Relaxed structures: Fd-3m Bi2Ir2O7(110) on P-4m2 AlInAs2(100) [zincblende (110)]

1 cell of Bi2Ir2O7(110) on 3 of AlInAs2(100), with [1-10] along [011]; the film is strained by −0.9% and −1.6% in the plane and +1.2% along its normal. The learned potential PET-MAD placed the film on the substrate, for up to three pairs of terminations. DFT then relaxed up to 6 Å on each side of the interface, with the rest of the substrate held and the rest of the film rigid, and the same atoms of each slab alone.

The interface (18 Al, 36 As, 16 Bi, 18 In, 16 Ir and 56 O atoms), relaxed in r2SCAN+rVV10:
160
Lattice="4.1398 5.8982 0 -8.2796 5.8982 0 0 0 51.2" pbc="T T F"
As -2.072 4.077 6.719
As 2.068 4.076 6.719
As -2.072 9.975 6.719
In -4.142 5.458 7.373
In -0.002 5.458 7.373
In -4.142 11.356 7.373
Al -2.068 2.947 8.9
Al -6.208 8.846 8.9
Al -2.068 8.846 8.9
As 0.001 1.599 8.965
As -4.139 7.498 8.965
As 0.001 7.498 8.965
As -2.066 4.267 11.022
As 2.074 4.267 11.022
As -2.066 10.165 11.022
In -4.136 5.884 11.06
In 0.004 5.884 11.06
In -4.136 11.782 11.06
As 0 1.601 13.106
Al -2.07 2.949 13.106
Al 2.07 2.949 13.106
As -4.14 7.499 13.106
As 0 7.499 13.106
Al -2.07 8.847 13.106
In 0 0 15.176
As -2.07 4.297 15.176
As 2.07 4.297 15.176
In -4.14 5.898 15.176
In 0 5.898 15.176
As -2.07 10.195 15.176
As 0 1.601 17.246
Al -2.07 2.949 17.246
Al 2.07 2.949 17.246
As -4.14 7.499 17.246
As 0 7.499 17.246
Al -2.07 8.847 17.246
In 0 0 19.316
As -2.07 4.297 19.316
As 2.07 4.297 19.316
In -4.14 5.898 19.316
In 0 5.898 19.316
As -2.07 10.195 19.316
As 0 1.601 21.385
Al -2.07 2.949 21.385
Al 2.07 2.949 21.385
As -4.14 7.499 21.385
As 0 7.499 21.385
Al -2.07 8.847 21.385
In 0 0 23.455
As -2.07 4.297 23.455
As 2.07 4.297 23.455
In -4.14 5.898 23.455
In 0 5.898 23.455
As -2.07 10.195 23.455
As -0.006 1.746 25.397
As -0.025 7.5 25.484
Al -6.137 8.802 25.466
Al -2.132 2.994 25.558
As -4.128 7.385 25.644
Al -2.101 8.83 25.562
As 2.183 4.44 27.341
In -8.105 6.034 27.363
In 0.002 5.775 27.492
As -2.028 4.211 27.747
In -4.201 5.705 27.734
As -2.191 10.07 27.72
As -0.171 7.895 28.843
Al -2.071 2.461 29.594
Al -5.555 9.729 29.565
As -0.075 1.183 29.722
As -4.707 7.434 29.925
Al -2.851 9.599 30.235
O -5.441 3.969 31.016
O 1.925 4.166 31.12
O -0.802 5.527 31.138
O -3.175 7.916 31.126
Ir -6.605 7.944 31.328
Ir -4.475 11.084 31.3
O -2.367 2.811 31.36
Bi -0.513 7.852 31.487
Bi -2.743 5.067 31.563
O -7.003 6.128 31.875
O 0.341 2.724 32.794
Bi 0.565 4.999 32.923
O 2.793 6.173 32.926
O -5.497 7.77 33.011
O -3.83 10.053 33
Bi -5.649 5 33.13
Ir -1.548 2.225 33.23
Ir -3.616 8.138 33.262
O -1.78 4.196 33.476
O -3.261 6.192 33.504
O 0.749 7.643 33.611
O -1.703 8.583 33.589
O 1.497 4.402 34.908
Bi 3.607 5.219 34.936
O -6.632 5.789 34.916
O -0.851 1.755 35.026
Bi -6.663 8.088 35.025
O -4.226 4.148 35.099
Ir -2.529 5.171 35.058
O -0.826 6.146 35.054
Ir -0.469 8.097 35.073
O -4.244 8.539 35.082
O -1.701 4.164 36.562
O -3.388 6.141 36.558
O 0.729 7.628 36.564
O -1.676 8.583 36.56
Ir -1.508 2.206 36.883
Bi -5.641 5.145 36.88
Bi 0.558 5.164 36.88
Ir -3.576 8.101 36.881
O 0.392 2.682 37.206
O 2.823 6.145 37.205
O -5.481 7.628 37.201
O -3.77 10.058 37.203
O -2.165 2.68 38.727
O 1.951 4.159 38.726
O -4.64 4.426 38.73
Bi -2.543 5.152 38.732
O -0.445 5.879 38.73
O -7.03 6.144 38.727
O -2.917 7.627 38.726
Ir -6.684 8.103 38.725
Bi -0.472 8.101 38.739
Ir -4.611 11.051 38.726
O 0.379 2.722 40.181
O 2.784 6.149 40.175
O -5.465 7.588 40.183
O -3.731 10.058 40.181
Ir -1.495 2.2 40.534
Ir -3.587 8.108 40.534
Bi 0.656 5.09 40.577
Bi -5.739 5.219 40.578
O -1.682 4.154 40.864
O -3.398 6.152 40.862
O 0.743 7.616 40.864
O -1.69 8.591 40.862
O -4.27 8.6 42.35
O -0.818 1.712 42.352
O -4.287 4.178 42.445
Ir -2.541 5.152 42.353
O -0.797 6.126 42.446
Ir -0.474 8.102 42.355
O 1.44 4.515 42.719
O -6.527 5.783 42.727
Bi -6.686 8.101 42.802
Bi -4.614 11.05 42.809
O -1.714 4.139 43.801
O -3.395 6.168 43.782
O 0.75 7.64 43.798
O -1.707 8.575 43.787
Ir -1.526 2.22 44.044
Ir -3.567 8.091 44.046
Bi -5.395 4.978 44.312
Bi 0.321 5.326 44.313
O 0.296 2.761 44.48
O 2.712 6.212 44.472
O -5.384 7.548 44.483
O -3.68 9.986 44.483

The strained slab of Fd-3m Bi2Ir2O7(110) alone (16 Bi, 16 Ir and 56 O atoms), relaxed in r2SCAN+rVV10:
88
Lattice="4.1398 5.8982 0 -8.2796 5.8982 0 0 0 26.88" pbc="T T F"
Bi -2.547 5.149 6.509
O -4.601 4.557 7.082
O -0.491 5.744 7.086
Bi -0.476 8.096 7.22
O -2.441 3.072 7.311
O -2.648 7.233 7.307
O 2.141 4.019 7.884
O -7.239 6.27 7.883
Ir -6.688 8.093 7.91
Ir -4.62 11.044 7.926
O 2.444 6.512 8.188
O -3.402 9.684 8.197
O -0.027 2.966 8.283
O -5.065 7.326 8.278
Ir -1.685 2.361 8.994
Bi -5.436 5.091 8.962
Bi 0.347 5.207 8.964
Ir -3.407 7.934 8.993
O 0.635 7.657 9.397
O -1.587 8.538 9.397
O -1.64 4.196 9.598
O -3.443 6.096 9.585
O -0.883 1.697 10.848
O -4.225 8.581 10.848
O 1.538 4.47 10.897
O -6.596 5.876 10.895
O -4.242 4.135 10.982
Ir -2.545 5.15 11.005
O -0.847 6.166 10.985
Ir -0.475 8.1 10.953
Bi -4.61 11.077 11.022
Bi -6.659 8.113 11.069
O -1.702 4.163 12.454
O -3.389 6.14 12.451
O 0.727 7.628 12.456
O -1.677 8.582 12.452
Ir -1.51 2.205 12.775
Bi -5.642 5.144 12.772
Bi 0.557 5.164 12.772
Ir -3.578 8.101 12.774
O 0.39 2.682 13.098
O 2.822 6.145 13.097
O -5.482 7.628 13.093
O -3.771 10.057 13.095
O -2.167 2.679 14.619
O 1.95 4.159 14.619
O -4.641 4.425 14.623
Bi -2.544 5.152 14.625
O -0.447 5.878 14.622
O -7.031 6.143 14.619
O -2.918 7.627 14.619
Ir -6.685 8.102 14.618
Bi -0.473 8.101 14.631
Ir -4.612 11.05 14.618
O 0.378 2.721 16.073
O 2.783 6.148 16.068
O -5.466 7.587 16.075
O -3.732 10.057 16.073
Ir -1.496 2.199 16.427
Ir -3.588 8.107 16.427
Bi 0.655 5.089 16.469
Bi -5.741 5.219 16.471
O -1.684 4.153 16.756
O -3.4 6.151 16.754
O 0.742 7.615 16.756
O -1.692 8.591 16.755
O -0.819 1.711 18.244
Ir -2.542 5.151 18.246
Ir -0.476 8.102 18.248
O -4.271 8.6 18.242
O -4.288 4.177 18.338
O -0.799 6.125 18.338
O 1.439 4.514 18.611
O -6.528 5.782 18.619
Bi -6.687 8.1 18.695
Bi -4.615 11.049 18.701
O -1.715 4.139 19.694
O -3.396 6.167 19.674
O 0.749 7.639 19.691
O -1.708 8.574 19.679
Ir -1.527 2.219 19.936
Ir -3.569 8.091 19.938
Bi -5.396 4.978 20.204
Bi 0.319 5.325 20.205
O 0.295 2.761 20.372
O 2.711 6.211 20.364
O -5.385 7.547 20.375
O -3.681 9.986 20.376

The interface (18 Al, 36 As, 16 Bi, 18 In, 16 Ir and 56 O atoms), relaxed in r2SCAN+rVV10:
160
Lattice="4.1398 5.8982 0 -8.2796 5.8982 0 0 0 51.2" pbc="T T F"
As -2.072 4.077 6.551
As 2.068 4.076 6.551
As -2.072 9.975 6.551
In -4.142 5.458 7.205
In -0.002 5.458 7.205
In -4.142 11.356 7.205
Al -2.068 2.947 8.732
Al -6.208 8.846 8.732
Al -2.068 8.846 8.732
As 0.001 1.599 8.797
As -4.139 7.498 8.797
As 0.001 7.498 8.797
As -2.066 4.267 10.854
As 2.074 4.267 10.854
In -4.136 5.884 10.893
In 0.004 5.884 10.893
As -2.066 10.165 10.854
In -4.136 11.782 10.893
As 0 1.601 12.938
Al -2.07 2.949 12.938
Al 2.07 2.949 12.938
As -4.14 7.499 12.938
As 0 7.499 12.938
Al -2.07 8.847 12.938
In 0 0 15.008
As -2.07 4.297 15.008
As 2.07 4.297 15.008
In -4.14 5.898 15.008
In 0 5.898 15.008
As -2.07 10.195 15.008
As 0 1.601 17.078
Al -2.07 2.949 17.078
Al 2.07 2.949 17.078
As -4.14 7.499 17.078
As 0 7.499 17.078
Al -2.07 8.847 17.078
In 0 0 19.148
As -2.07 4.297 19.148
As 2.07 4.297 19.148
In -4.14 5.898 19.148
In 0 5.898 19.148
As -2.07 10.195 19.148
As 0 1.601 21.218
Al -2.07 2.949 21.218
Al 2.07 2.949 21.218
As -4.14 7.499 21.218
As 0 7.499 21.218
Al -2.07 8.847 21.218
In 0 0 23.288
As -2.07 4.297 23.288
As 2.07 4.297 23.288
In -4.14 5.898 23.288
In 0 5.898 23.288
As -2.07 10.195 23.288
Al -2.08 2.843 25.254
As -4.135 7.574 25.318
As 0.009 1.561 25.397
Al 2.052 2.977 25.382
As -0.02 7.422 25.413
Al -2.04 8.877 25.37
As -2.172 4.279 27.215
In -4.119 5.944 27.324
As -6.219 4.441 27.373
In -0.016 5.715 27.449
As 2.124 4.203 27.535
In 4.061 5.939 27.566
Al -2.384 2.759 29.062
As -0.175 1.955 29.376
As -3.825 7.573 29.357
Al -1.852 9.009 29.389
Al -6.096 8.451 29.488
As -0.129 7.25 29.555
O -3.416 6.891 31.017
O -1.681 9.549 31.058
O -6.022 8.129 31.208
O -7.869 5.615 31.342
Bi -3.272 4.426 31.606
Bi 2.249 5.028 31.575
Ir 0.342 1.707 31.717
Ir -1.493 7.532 31.653
O -1.5 1.201 32.196
O 0.357 3.637 32.206
O -1.494 5.628 32.188
O 0.177 8.277 32.334
Bi -2.695 10.564 32.999
O -4.544 5.307 33.064
O -4.923 9.913 33.164
Bi -4.782 7.616 33.264
O -2.394 8.046 33.408
O -2.304 3.673 33.548
O 1.137 5.649 33.536
O -7.137 7.093 33.522
Ir -0.569 4.632 33.586
Ir 1.453 7.62 33.631
O -1.442 1.167 35.049
O -1.476 5.649 35.026
O 0.3 3.65 35.05
O 0.244 8.129 35.082
Ir 0.457 1.68 35.341
Bi 2.597 4.623 35.271
Bi -3.823 4.699 35.267
Ir -1.67 7.614 35.31
O -7.648 5.629 35.62
O -3.584 7.145 35.577
O -5.919 8.048 35.589
O -1.85 9.565 35.624
O -0.239 2.182 37.13
O -2.714 3.928 37.134
Bi -0.617 4.655 37.136
O 1.481 5.381 37.133
O -5.103 5.646 37.13
O -0.99 7.129 37.13
Ir -4.757 7.605 37.129
Bi 1.454 7.604 37.142
O -4.402 9.56 37.129
Ir -2.684 10.553 37.129
O -7.671 5.643 38.648
O -5.959 8.085 38.65
O -3.554 7.131 38.654
O -1.844 9.564 38.652
Ir 0.42 1.705 38.971
Bi 2.495 4.647 38.969
Bi -3.725 4.667 38.97
Ir -1.652 7.606 38.973
O -1.485 1.233 39.291
O 0.226 3.662 39.293
O -1.46 5.648 39.294
O 0.248 8.083 39.296
Bi -4.757 7.602 40.738
Bi -2.688 10.551 40.736
O -2.314 3.646 40.814
Ir -0.616 4.655 40.81
O 1.086 5.658 40.821
O -7.207 7.13 40.809
Ir 1.454 7.603 40.81
O -2.304 8.073 40.81
O -4.712 5.364 40.854
O -4.805 9.835 40.853
O -1.515 1.251 42.374
O 0.19 3.689 42.368
O -1.428 5.62 42.366
O 0.283 8.055 42.368
Ir 0.391 1.731 42.697
Ir -1.619 7.58 42.696
Bi -3.695 4.637 42.833
Bi 2.465 4.679 42.834
O -7.734 5.663 42.97
O -3.518 7.064 42.963
O -5.996 8.149 42.959
O -1.769 9.546 42.967
Ir -4.758 7.604 44.346
O -0.279 2.238 44.446
Bi -0.619 4.602 44.441
O -0.925 7.101 44.443
Bi 1.41 7.582 44.439
Ir -2.683 10.548 44.351
O -5.157 5.685 44.451
O -4.349 9.52 44.467
O -2.767 3.93 44.649
O 1.503 5.331 44.653

The strained slab of Fd-3m Bi2Ir2O7(110) alone (16 Bi, 16 Ir and 56 O atoms), relaxed in r2SCAN+rVV10:
88
Lattice="4.1398 5.8982 0 -8.2796 5.8982 0 0 0 26.88" pbc="T T F"
O -7.817 5.701 6.83
O -3.441 6.993 6.827
O -6.049 8.082 6.807
O -1.8 9.469 6.811
Bi -3.417 4.559 6.97
Bi 2.305 4.904 6.972
Ir 0.387 1.735 7.295
Ir -1.602 7.574 7.297
O -1.485 1.256 7.493
O 0.253 3.647 7.513
O -1.425 5.644 7.503
O 0.238 8.091 7.507
Bi -4.769 7.589 8.438
Bi -2.684 10.527 8.435
O -4.61 5.27 8.59
O -4.917 9.896 8.587
O -2.344 3.688 8.871
O 1.142 5.638 8.87
Ir 1.447 7.615 8.948
Ir -0.592 4.643 8.95
O -7.164 7.092 8.961
O -2.351 8.085 8.961
O -1.463 1.218 10.438
O 0.267 3.651 10.444
O -1.463 5.651 10.437
O 0.237 8.104 10.446
Bi 2.583 4.593 10.696
Bi -3.8 4.709 10.695
Ir 0.444 1.69 10.765
Ir -1.664 7.61 10.766
O -7.687 5.641 11.099
O -3.541 7.096 11.094
O -5.954 8.093 11.085
O -1.82 9.559 11.091
O -0.234 2.176 12.562
O -2.708 3.922 12.566
Bi -0.611 4.648 12.568
O 1.486 5.375 12.566
O -5.098 5.64 12.563
O -0.985 7.123 12.562
Ir -4.752 7.599 12.561
Bi 1.46 7.598 12.575
O -4.397 9.554 12.562
Ir -2.679 10.547 12.562
O -7.666 5.637 14.081
O -3.549 7.125 14.086
O -5.954 8.079 14.082
O -1.839 9.558 14.084
Ir 0.425 1.699 14.404
Bi 2.5 4.641 14.402
Bi -3.72 4.66 14.402
Ir -1.647 7.6 14.406
O -1.48 1.226 14.723
O 0.232 3.655 14.726
O -1.455 5.642 14.727
O 0.253 8.077 14.729
O -2.309 3.64 16.247
Ir -0.611 4.649 16.242
O -7.202 7.123 16.242
Bi -4.752 7.596 16.171
Ir 1.459 7.597 16.243
O -2.299 8.067 16.243
Bi -2.683 10.545 16.169
O -4.707 5.358 16.287
O 1.091 5.652 16.253
O -4.8 9.829 16.286
O -1.51 1.245 17.807
O 0.195 3.683 17.801
O -1.423 5.614 17.799
O 0.288 8.049 17.801
Ir 0.397 1.724 18.13
Ir -1.614 7.574 18.128
Bi -3.689 4.631 18.266
Bi 2.47 4.673 18.267
O -7.729 5.657 18.403
O -3.513 7.058 18.395
O -5.99 8.142 18.392
O -1.763 9.539 18.4
Ir -4.753 7.598 19.779
Ir -2.677 10.542 19.784
O -0.274 2.232 19.879
Bi -0.613 4.596 19.874
O -5.152 5.679 19.884
O -0.92 7.095 19.876
Bi 1.415 7.576 19.872
O -4.344 9.514 19.899
O -2.761 3.924 20.082
O 1.508 5.325 20.086

The interface (18 Al, 36 As, 16 Bi, 18 In, 16 Ir and 56 O atoms), relaxed in r2SCAN+rVV10:
160
Lattice="4.1398 5.8982 0 -8.2796 5.8982 0 0 0 51.84" pbc="T T F"
As -0.004 1.471 6.782
As -4.144 7.369 6.782
As -0.004 7.369 6.782
Al -2.074 2.555 7.525
Al -6.213 8.454 7.525
Al -2.074 8.454 7.525
In 0.002 0.035 9.014
In -4.138 5.933 9.014
In 0.002 5.933 9.014
As -2.07 4.321 9.192
As 2.07 4.321 9.192
As -2.069 10.219 9.192
As 0 1.577 11.179
Al -2.07 2.933 11.234
As -4.14 7.475 11.179
As 0 7.475 11.179
Al -6.21 8.831 11.234
Al -2.07 8.831 11.234
In 0 0 13.277
As -2.07 4.297 13.277
As 2.07 4.297 13.277
In -4.14 5.898 13.277
In 0 5.898 13.277
As -2.07 10.195 13.277
As 0 1.601 15.347
Al -2.07 2.949 15.347
Al 2.07 2.949 15.347
As -4.14 7.499 15.347
As 0 7.499 15.347
Al -2.07 8.847 15.347
In 0 0 17.417
As -2.07 4.297 17.417
As 2.07 4.297 17.417
In -4.14 5.898 17.417
In 0 5.898 17.417
As -2.07 10.195 17.417
As 0 1.601 19.487
Al -2.07 2.949 19.487
Al 2.07 2.949 19.487
As -4.14 7.499 19.487
As 0 7.499 19.487
Al -2.07 8.847 19.487
In 0 0 21.557
As -2.07 4.297 21.557
As 2.07 4.297 21.557
In -4.14 5.898 21.557
In 0 5.898 21.557
As -2.07 10.195 21.557
As 0 1.601 23.627
Al -2.07 2.949 23.627
Al 2.07 2.949 23.627
As -4.14 7.499 23.627
As 0 7.499 23.627
Al -2.07 8.847 23.627
As 2.081 4.409 25.525
In 0.011 0.077 25.729
In -4.118 5.828 25.654
In -0.021 5.907 25.729
As -2.092 10.204 25.696
As -2.054 4.233 25.841
Al 2.132 3.053 27.507
As -4.172 7.536 27.6
Al -2.054 8.771 27.709
As 0.054 1.739 27.802
As -0.003 7.441 27.858
Al -2.123 2.943 28.045
As 2.276 4.639 29.287
In -7.656 5.736 29.499
As -1.651 9.885 29.801
In -4.435 6.395 29.898
In 0.01 5.929 30.043
As -1.947 4.141 30.552
O -6.321 7.014 30.814
Bi 1.54 3.155 31.489
O -1.259 7.029 31.64
O -1.513 2.851 31.816
O 1.283 5.701 31.869
Ir -2.918 5.886 31.89
Ir -0.971 8.976 31.988
O -4.725 9.672 32.028
Bi 3.299 6.115 32.256
O -4.55 4.924 32.386
O -3.838 7.116 33.413
Bi -5.96 6.222 33.499
O 0.221 8.477 33.538
O -2.179 9.541 33.469
O -2.133 5.126 33.641
Ir -2.002 3.175 33.81
Bi 0.104 5.968 33.76
Ir -4.048 9.067 33.803
O -0.099 3.613 34.109
O 2.386 7.081 34.067
O -5.915 8.564 34.149
O -4.305 11.012 34.138
O -5.244 5.509 35.373
Ir 1.107 3.138 35.623
O -2.643 3.572 35.646
O 1.47 5.108 35.568
Bi -3.051 6.142 35.597
Ir 3.19 6.114 35.646
O -0.935 6.872 35.589
O -3.373 8.536 35.629
Bi -0.942 9.078 35.575
O 0.745 1.206 35.704
O -0.087 3.627 37.134
O 2.341 7.083 37.133
O -5.961 8.571 37.138
O -4.251 11.005 37.136
Ir -1.987 3.145 37.455
Bi -6.133 6.107 37.454
Bi 0.088 6.088 37.454
Ir -4.059 9.047 37.457
O -2.181 5.102 37.777
O -3.867 7.088 37.779
O 0.248 8.571 37.775
O -2.159 9.523 37.78
O -1.327 2.671 39.3
Bi 1.117 3.146 39.313
O -4.739 5.102 39.3
O 1.089 5.368 39.304
Ir -3.021 6.095 39.3
Bi 3.186 6.095 39.306
O -7.136 6.822 39.304
O -1.3 7.086 39.301
Ir -0.954 9.045 39.3
O -4.716 9.52 39.301
O -3.906 7.091 40.749
O -2.142 5.102 40.755
O 0.264 8.53 40.757
O -2.171 9.562 40.755
Ir -1.997 3.152 41.108
Ir -4.046 9.04 41.108
Bi -6.034 6.032 41.151
Bi -0.01 6.162 41.152
O -0.101 3.635 41.436
O 2.331 7.095 41.436
O -5.947 8.558 41.438
O -4.233 10.995 41.438
Ir 1.115 3.147 42.929
O -2.68 3.644 42.924
Ir 3.188 6.094 42.927
O -3.368 8.552 42.926
O 0.792 1.17 43.02
O 1.442 5.12 43.019
O -5.25 5.457 43.293
O -0.797 6.725 43.301
Bi -3.024 6.094 43.383
Bi -0.957 9.043 43.376
O -0.118 3.619 44.361
O 2.334 7.11 44.356
O -5.941 8.582 44.373
O -4.264 10.98 44.375
Ir -1.978 3.136 44.62
Ir -4.076 9.06 44.618
Bi 0.334 5.921 44.886
Bi -6.37 6.269 44.887
O -3.978 7.154 45.046
O -2.09 5.031 45.057
O 0.345 8.49 45.057
O -2.254 9.602 45.054
